Relaxed structures: amorphous Zn68W20Hf12 oxide

A learned potential made each cell by melting and quenching, and DFT then relaxed it at 0 K.

A cell of the glass, with its volume free (Hf5O61W8Zn27), relaxed in r2SCAN+rVV10:
101
Lattice="10.7774 0 0 0 10.7774 0 0 0 10.7774" pbc="T T T"
Zn 5.847 4.468 0.071
O 9.206 4.547 0.098
O 4.05 5.236 0.145
O 0.107 8.962 0.147
O 8.259 9.248 0.378
W 9.684 10.366 0.543
O 2.437 2.813 0.85
O 5.214 0.518 0.871
Hf 6.831 1.774 1.055
O 5.481 8.478 1.13
Zn 0.604 7.376 1.164
Zn 0.576 2.699 1.306
O 6.998 5.502 1.323
Hf 3.827 9.734 1.489
O 10.128 1.2 1.578
O 9.55 6.642 1.687
O 5.238 3.178 1.761
Zn 3.405 4.479 1.815
Zn 3.783 1.886 1.851
O 2.186 8.586 1.877
W 8.78 4.969 1.996
Zn 6.988 9.433 1.98
O 7.916 3.157 2.181
O 10.446 4.105 2.345
Zn 5.757 6.807 2.271
O 7.507 0.435 2.527
O 9.836 9.761 2.467
O 3.78 6.396 2.594
O 3.159 0.369 2.775
Zn 9.297 8.01 3.04
O 1.104 6.658 3.054
Zn 6.258 3.859 3.274
O 7.218 7.979 3.278
Hf 9.346 0.781 3.442
O 2.654 3.786 3.419
W 2.688 7.597 3.471
O 4.21 8.798 3.471
Zn 1.022 4.785 3.662
O 8.38 5.341 3.727
O 5.839 5.574 4.044
Zn 1.711 0.206 4.123
O 0.319 1.568 4.09
O 5.537 2.461 4.488
O 1.807 9.043 4.669
Zn 3.513 2.725 4.76
Zn 4.217 10.246 4.797
O 8.297 1.911 4.916
Hf 7.298 6.763 4.915
O 9.331 7.488 4.905
O 9.663 10.227 5.076
O 2.859 6.789 5.171
O 6.002 0.038 5.418
O 3.08 0.956 5.415
Zn 4.405 5.565 5.374
Zn 0.394 2.683 5.623
O 0.502 4.63 5.558
W 6.702 1.705 5.742
O 3.525 4.08 6.183
Zn 10.109 5.984 6.292
O 7.55 8.565 6.294
W 9.359 8.977 6.299
O 5.815 6.57 6.449
O 8.178 5.812 6.55
O 4.074 9.083 6.471
Hf 2.259 8.361 6.625
O 6.227 3.202 6.835
O 0.005 7.921 6.832
Zn 1.899 4.877 6.97
Zn 5.857 9.416 7.012
Zn 2.533 0.836 7.261
O 0.936 1.976 7.266
O 7.233 1.001 7.402
Zn 4.428 3.439 7.796
O 2.406 6.676 7.803
O 1.693 9.903 7.785
O 9.245 10.022 7.812
W 6.82 5.899 7.941
Zn 10.399 0.942 8.128
O 10.629 5.211 8.188
O 9.23 2.582 8.313
Zn 7.248 2.697 8.501
O 3.701 1.754 8.591
O 5.324 5.109 8.631
O 2.728 4.387 8.77
O 7.929 4.686 8.782
O 7.081 7.335 8.929
O 5.915 9.926 8.903
Zn 7.699 10.646 8.987
W 9.856 4.021 9.26
W 3.037 6.109 9.593
O 4.055 7.578 9.588
Zn 4.581 0.399 9.651
Zn 2.394 2.707 9.72
Zn 1.435 9.761 9.685
O 10.688 0.357 9.926
O 0.441 3.123 10.012
Zn 5.801 8.342 10.023
O 6.314 2.747 10.118
O 3.071 10.218 10.501
O 8.229 0.87 10.567
O 1.593 6.412 10.564

A cell of the glass, with its volume free (Hf5O61W8Zn27), relaxed in r2SCAN+rVV10:
101
Lattice="10.8569 0 0 0 10.8569 0 0 0 10.8569" pbc="T T T"
O 4.534 2.898 0.018
O 7.523 0.258 0.089
Zn 9.606 0.621 0.133
W 5.944 1.862 0.178
O 7.266 3.122 0.421
O 4.634 5.894 0.399
W 2.205 10.653 0.39
Zn 2.713 5.373 0.483
O 10.173 2.411 0.613
Zn 7.307 9.247 0.81
O 9.886 5.526 0.951
O 8.43 7.675 1.125
O 2.291 1.33 1.251
Zn 1.081 2.918 1.504
O 5.461 8.657 1.479
O 2.093 9.305 1.545
O 5.472 0.821 1.559
Zn 8.75 2.939 1.773
O 9.805 10.45 1.869
Zn 5.019 6.728 2.036
W 8.715 6.289 2.19
O 3.063 4.751 2.333
O 6.849 6.143 2.654
O 7.529 9.361 2.781
O 8.683 4.402 3.006
Zn 4.698 1.448 3.222
O 8.612 1.579 3.325
W 8.765 10.607 3.305
O 0.884 3.262 3.398
O 9.625 7.031 3.517
O 4.144 7.689 3.524
Hf 5.509 9.237 3.475
Zn 2.341 9.529 3.457
O 6.132 2.741 3.613
O 1.164 0.293 3.676
Zn 6.676 4.541 3.738
O 4.05 10.506 3.716
O 3.17 2.428 3.76
W 2.863 4.372 4.085
Zn 10.017 3.654 4.319
O 6.833 0.027 4.46
O 1.864 5.843 4.477
W 1.634 1.677 4.715
O 1.314 8.429 4.807
O 9.556 10.01 4.774
O 4.417 4.841 4.867
Zn 0.152 6.714 4.855
Zn 3.045 7.358 5.033
Hf 7.018 1.889 5.202
O 6.072 8.414 5.275
O 0.009 1.921 5.531
O 10.339 5.065 5.643
O 2.145 3.485 5.685
O 6.953 4.983 5.672
Zn 0.467 9.829 5.708
O 8.642 2.901 5.826
Zn 6.483 6.738 5.853
O 2.48 0.739 5.986
Zn 7.078 9.834 6.152
O 5.402 2.218 6.272
Zn 5.364 4.103 6.589
Zn 8.688 4.7 6.669
Zn 0.82 4.243 6.857
O 3.345 7.351 6.897
O 7.809 0.763 6.957
O 0.099 10.835 7.248
Hf 9.627 1.731 7.309
O 8.756 6.423 7.539
Zn 4.777 8.557 7.472
O 5.574 10.244 7.576
Zn 4.632 1.124 7.652
O 1.04 5.935 7.742
O 8.126 9.047 7.657
Zn 1.643 1.061 7.826
O 6.186 7.119 7.818
O 0.506 2.698 8.066
O 1.348 8.561 8.362
O 9.03 3.467 8.516
O 5.832 4.282 8.459
W 2.237 7.016 8.49
O 3.157 1.673 8.677
W 8.002 7.475 8.741
O 3.349 5.241 8.821
Zn 10.582 9.65 8.78
Hf 7.307 10.673 8.856
O 9.252 0.495 9.041
O 6.015 1.38 9.248
Hf 5.187 5.962 9.35
O 4.01 7.73 9.257
Zn 7.499 4.053 9.424
Zn 3.019 3.359 9.473
O 9.601 8.041 9.609
Zn 10.685 3.378 9.803
O 6.773 8.831 9.773
O 7.35 6.112 9.882
O 0.695 10.67 10.249
O 3.711 10.404 10.321
O 1.693 6.8 10.356
Zn 4.785 8.836 10.594
O 1.546 3.894 10.713
Zn 10.681 6.826 10.665

A cell of the glass, with its volume free (Hf4O59W8Zn27), relaxed in r2SCAN+rVV10:
98
Lattice="10.8717 0 0 0 10.8717 0 0 0 10.8717" pbc="T T T"
Hf 8.402 0.831 0.21
Zn 0.721 1.969 0.244
O 0.124 8.569 0.322
O 6.715 7.208 0.539
O 1.449 5.46 0.592
O 8.28 9.602 0.589
Zn 3.501 0.864 0.694
O 4.04 2.981 0.762
O 9.145 5.704 0.92
O 6.557 1.647 0.984
O 8.976 2.768 1.034
Zn 1.334 7.248 1.262
O 5.459 9.767 1.265
W 5.524 2.869 1.777
O 6.212 4.498 1.842
Zn 10.103 9.563 1.757
Hf 6.998 8.748 2.008
O 0.783 2.35 2.097
Zn 1.093 4.298 2.089
O 9.261 0.478 2.165
Zn 3.987 9.07 2.195
O 3.171 0.261 2.428
O 2.337 8.344 2.533
O 8.844 7.903 2.563
W 9.368 6.036 2.686
O 2.946 4.729 2.805
Hf 9.754 2.275 2.943
O 0.166 6.738 2.967
O 10.166 4.36 3.076
Zn 6.07 5.923 3.144
O 5.567 7.755 3.118
Zn 1.567 10.556 3.284
O 4.998 2.321 3.382
O 0.028 9.538 3.553
O 7.939 5.757 3.75
O 7.25 9.749 3.815
O 7.782 2.672 3.86
Zn 3.421 1.487 4.044
Zn 1.19 7.944 4.147
Zn 9.093 9.587 4.163
W 3.096 4.837 4.583
O 4.848 5.44 4.578
O 10.419 1.715 4.739
O 1.818 6.057 4.89
Zn 6.044 8.737 4.859
O 2.305 0.3 5.04
O 2.597 3.128 4.957
W 7.258 2.886 5.591
O 5.587 3.264 5.914
Zn 3.165 9.678 5.923
Zn 9.356 0.784 6.048
Zn 1.133 1.975 5.984
O 4.573 8.209 5.961
O 1.576 8.519 6.027
O 9.482 9.675 6.078
O 8.26 4.105 6.385
Zn 5.051 6.298 6.415
O 9.085 6.991 6.542
O 7.555 1.362 6.554
O 3.421 5.241 6.696
Zn 2.067 6.801 6.784
O 7.055 9.006 6.799
O 0.577 3.946 7.024
Zn 0.57 9.888 7.022
O 10.828 0.917 7.284
O 4.231 10.597 7.338
O 2.549 1.958 7.425
W 8.691 8.471 7.404
Zn 5.297 9.04 7.641
Zn 3.789 3.615 7.677
Zn 8.154 5.538 7.664
O 6.265 6.139 7.849
O 1.115 6.449 8.377
O 4.767 2.199 8.545
O 10.102 9.113 8.475
O 1.951 10.211 8.512
W 3.255 0.762 8.608
Zn 6.565 1.625 8.639
W 0.705 4.699 8.591
Zn 10.057 1.746 8.743
O 9.693 5.23 8.865
O 8.038 7.671 9.024
O 2.382 4.138 9.127
O 5.364 8.216 9.319
O 8.298 2.406 9.388
O 7.286 0.065 9.497
W 6.101 6.532 9.822
Zn 0.571 9.905 9.819
O 10.842 3.349 9.882
O 7.185 5.001 9.883
O 4.364 0.116 10.003
O 2.244 1.384 10.133
O 4.583 5.767 10.298
Zn 5.908 9.881 10.264
O 10.326 0.578 10.381
Hf 8.896 4.11 10.412
Zn 9.246 8.182 10.4
Zn 3.095 4.677 10.862

A cell of the glass, with its volume free (Hf5O61W8Zn27), relaxed in r2SCAN+rVV10:
101
Lattice="10.8894 0 0 0 10.8894 0 0 0 10.8894" pbc="T T T"
O 2.334 7.712 0.069
O 5.533 7.06 0.372
O 9.496 4.072 0.465
Zn 3.411 9.413 0.479
O 10.036 8.967 0.623
O 7.207 9.481 0.585
W 1.361 1.041 0.719
Zn 7.867 2.989 0.944
Zn 8.903 10.694 0.869
Zn 3.631 6.543 0.973
O 10.767 6.717 1.616
O 2.799 1.316 1.74
O 8.055 1.318 1.681
O 1.166 4.331 1.703
O 6.74 4.536 1.88
Hf 6.233 8.367 1.937
O 0.152 0.767 1.985
O 8.227 7.453 2.044
O 4.149 8.643 2.023
Zn 10.004 4.948 2.08
W 9.903 8.176 2.542
O 3.076 6.046 2.781
O 0.838 8.829 2.927
O 9.192 9.836 2.917
Zn 2.709 8.201 3.212
W 1.962 4.691 3.272
O 6.079 6.77 3.371
O 6.416 9.653 3.408
Zn 8.076 0.757 3.486
W 6.957 5.209 3.53
O 8.81 4.912 3.569
Zn 2.935 1.483 3.675
O 0.277 3.192 3.784
Zn 0.111 10.523 3.812
O 3.031 3.407 3.99
O 3.713 10.65 4.162
O 9.785 7.493 4.288
O 0.973 5.637 4.396
O 5.999 4.069 4.476
O 9.683 0.893 4.652
O 1.421 0.882 4.84
O 6.67 1.163 4.769
Hf 5.576 10.436 4.959
O 2.62 8.104 5.153
W 10.735 2.305 5.26
Zn 8.179 7.865 5.292
Zn 9.54 5.222 5.505
O 7.652 5.969 5.539
Zn 0.69 7.428 5.454
Zn 5.763 2.544 5.644
Hf 2.414 10.174 5.742
O 0.522 9.408 5.764
O 9.397 3.305 5.904
O 7.023 9.251 5.957
O 5.268 6.29 6.217
O 4.22 1.473 6.374
O 1.159 3.047 6.368
Zn 3.978 7.619 6.447
O 4.384 9.628 6.513
O 10.846 6.054 6.73
Zn 3.01 2.852 6.767
O 9.018 8.443 7.066
O 6.087 3.646 7.22
W 6.521 5.415 7.18
O 10.551 0.992 7.262
Zn 10.659 9.796 7.492
Zn 0.846 4.591 7.695
O 2.355 10.656 7.73
O 6.362 0.058 7.76
W 7.599 9.588 7.769
O 8.265 5.416 7.887
Zn 9.732 6.901 8.045
O 2.761 4.152 8.133
Hf 4.328 0.177 8.168
O 3.439 7.434 8.304
O 8.055 1.985 8.638
O 5.838 5.947 8.749
O 8.92 10.438 8.668
W 9.782 1.682 8.756
O 10.426 3.369 8.77
O 0.431 8.532 8.833
O 6.902 8.398 8.873
Zn 2.332 8.96 8.869
Zn 6.265 2.612 8.977
Zn 2.884 5.833 9.172
O 4.539 1.847 9.26
Zn 5.074 7.788 9.445
O 4.271 9.665 9.629
O 0.905 5.693 9.651
Zn 3.337 3.231 9.849
Zn 8.598 4.898 9.787
O 9.296 6.774 9.953
O 6.988 3.824 10.267
O 10.309 1.01 10.359
O 1.598 2.526 10.508
Zn 0.438 4.094 10.64
Hf 0.363 7.487 10.58
O 3.82 4.906 10.713
Zn 8.22 8.119 10.684
O 1.827 10.423 10.765
Zn 5.779 5.153 10.863

A cell of the glass, with its volume free (Hf5O61W8Zn27), relaxed in r2SCAN+rVV10:
101
Lattice="10.8645 0 0 0 10.8645 0 0 0 10.8645" pbc="T T T"
Hf 0.479 1.694 0.085
Zn 3.742 3.634 0.206
O 0.45 6.744 0.24
O 0.523 3.901 0.261
O 9.303 1.953 0.632
O 5.935 8.837 0.652
O 6.462 0.847 0.881
O 5.488 3.813 1.017
O 8.346 5.104 1.002
Zn 8.315 0.352 1.191
O 3.291 9.82 1.187
Zn 9.598 3.676 1.414
O 8.251 7.81 1.398
Zn 5.037 10.464 1.581
O 5.307 6.497 1.676
O 0.384 9.165 1.753
O 0.907 1.292 2.054
W 6.52 7.791 2.101
Zn 2.486 8.412 2.106
Zn 6.087 2.267 2.153
O 2.996 3.864 2.249
Zn 2.7 1.875 2.252
O 4.426 1.205 2.658
Zn 1.442 5 2.673
Zn 9.583 8.642 2.667
Hf 4.676 4.855 2.761
O 10.517 4.428 2.871
O 2.177 6.758 2.89
O 8.599 10.354 2.881
Zn 8.899 5.697 3.228
Zn 0.858 10.58 3.198
O 5.862 9.055 3.276
O 7.179 6.694 3.522
O 5.958 3.564 3.66
O 10.125 7.189 3.751
O 7.034 1.222 3.981
O 1.898 9.055 4.116
Zn 5.142 0.695 4.289
O 8.54 4.231 4.549
O 4.488 5.705 4.476
O 2.287 0.719 4.553
Hf 1.043 7.245 4.636
W 8.637 0.174 4.7
O 10.4 10.753 4.669
Zn 10.481 4.237 4.89
O 1.327 5.271 4.887
O 3.222 3.248 5.13
Hf 7.187 3.012 5.213
Zn 6.274 6.083 5.174
Zn 6.063 9.008 5.311
Zn 2.982 9.727 5.48
O 7.846 9.739 5.586
W 2.145 2.027 5.748
O 8.642 1.661 5.802
Zn 3.131 5.314 5.769
O 4.765 10.488 5.771
O 0.48 2.665 5.911
O 2.611 7.191 6.34
O 5.707 7.499 6.265
O 6.673 4.585 6.49
O 10.794 7.579 6.457
O 10.161 4.946 6.81
O 5.847 2.283 6.896
O 2.841 1.464 7.326
O 4.119 4.658 7.379
O 8.287 6.797 7.374
O 2.472 9.567 7.357
Zn 4.816 0.659 7.455
W 9.984 6.55 7.699
O 9.561 9.999 7.707
Zn 10.7 3.4 7.785
Zn 6.368 7.036 7.947
W 5.644 3.973 7.972
W 2.623 7.926 8.065
O 1.214 6.612 8.497
O 1.51 4.069 8.616
O 4.309 7.718 8.654
O 7.005 8.686 8.824
Zn 2.715 2.619 8.875
O 6.154 5.43 9.048
W 8.49 9.748 9.021
O 7.578 0.465 9.083
O 10.5 2.054 9.052
O 4.606 2.895 9.236
O 7.078 3.113 9.329
O 10.029 5.364 9.298
O 4.614 10.863 9.293
Zn 8.678 2.149 9.435
O 9.679 7.944 9.37
Zn 5.279 9.08 9.736
O 2.065 8.586 9.754
Zn 5.936 1.454 9.955
W 1.126 5.289 10.059
Zn 2.897 10.623 10.316
O 0.946 10.761 10.258
O 2.833 5.337 10.584
Zn 6.898 4.527 10.745
Hf 0.265 8.889 10.663
O 9.28 10.029 10.711
O 2.559 2.023 10.758
Zn 9.224 6.494 10.861

A cell of the glass, with its volume free (Hf5O62W8Zn28), relaxed in r2SCAN+rVV10:
103
Lattice="10.9687 0 0 0 10.9687 0 0 0 10.9687" pbc="T T T"
O 7.381 2.854 0.145
O 7.248 6.452 0.14
Zn 8.975 7.301 0.124
O 6.893 0.101 0.227
O 2.474 3.119 0.27
O 4.845 2.007 0.512
Hf 3.04 0.96 0.587
O 9.561 0.545 0.844
O 1.325 5.909 0.946
O 1.146 0.399 1.03
O 4.959 4.877 1.004
O 8.424 9.01 1.023
O 3.863 10.163 0.957
Zn 0.833 3.931 1.146
Zn 8.846 2.388 1.169
Zn 5.708 6.789 1.423
Zn 6.61 9.801 1.599
O 0.835 8.797 1.702
O 9.981 6.999 1.904
O 10.356 4.555 2.338
W 1.116 7.125 2.278
Zn 5.436 1.623 2.386
Zn 3.939 8.971 2.474
Hf 10.777 0.608 2.557
O 3.377 1.587 2.629
O 0.921 2.506 2.594
O 7.731 4.913 2.559
O 5.803 8.413 2.608
O 2.869 7.312 2.785
Zn 9.126 8.759 2.766
O 9.288 2.016 3.04
O 6.564 0.146 3.15
W 9.19 5.725 3.164
O 5.441 5.996 3.601
O 9.87 10.192 3.697
O 3.028 4.058 3.837
W 2.296 2.434 3.938
Zn 6.269 4.387 3.926
O 0.509 6.58 3.915
O 8.377 7.291 3.871
O 1.314 0.481 3.987
O 6.124 2.552 4.027
Zn 10.344 3.298 4.03
O 3.711 10.031 4.135
Zn 7.809 1.304 4.17
Zn 3.642 5.899 4.199
Zn 6.444 7.502 4.285
Zn 5.728 10.176 4.608
O 9.46 4.908 4.795
O 1.331 8.964 5.08
O 0.869 2.901 5.154
O 3.166 1.483 5.311
W 2.328 10.411 5.3
Zn 5.018 2.013 5.596
Zn 10.097 10.407 5.6
O 9.071 1.209 5.732
Zn 1.292 7.102 5.748
O 5.824 8.611 5.686
O 3.121 6.627 5.861
O 6.902 4.62 6.045
O 6.11 0.525 6.191
O 0.817 0.208 6.527
Zn 10.829 2.002 6.589
Zn 8.761 5.001 6.564
O 4.473 3.633 6.65
Zn 4.379 7.728 6.669
O 3.267 10.119 6.825
Zn 7.82 1.065 7.149
O 9.464 9.36 7.051
O 9.866 3.646 7.315
O 0.236 7.287 7.317
O 8.553 6.674 7.407
Zn 5.274 10.259 7.423
W 5.921 4.177 7.529
O 6.953 2.756 8.057
W 9.661 7.891 8.073
O 4.99 8.491 8.31
Zn 1.202 0.059 8.371
O 5.913 5.72 8.429
O 0.178 2.005 8.678
O 7.98 0.647 8.987
W 10.412 3.792 9.105
O 0.78 4.927 9.091
O 5.04 0.111 9.212
O 8.152 8.557 9.291
O 4.994 3.363 9.353
Zn 6.374 7.438 9.469
O 8.968 4.728 9.559
O 10.625 10.273 9.629
O 2.477 0.087 9.787
Zn 1.435 6.612 9.794
O 10.438 7.443 9.799
Hf 6.287 1.535 9.909
O 3.254 5.432 9.906
O 2.26 8.314 9.923
Hf 4.002 9.319 9.943
Hf 8.623 10.287 10.357
Zn 0.038 1.143 10.483
W 3.985 4.08 10.716
Zn 0.97 9.453 10.796
O 10.471 3.05 10.92
Zn 7.445 4.659 10.914
O 5.101 8.017 10.926
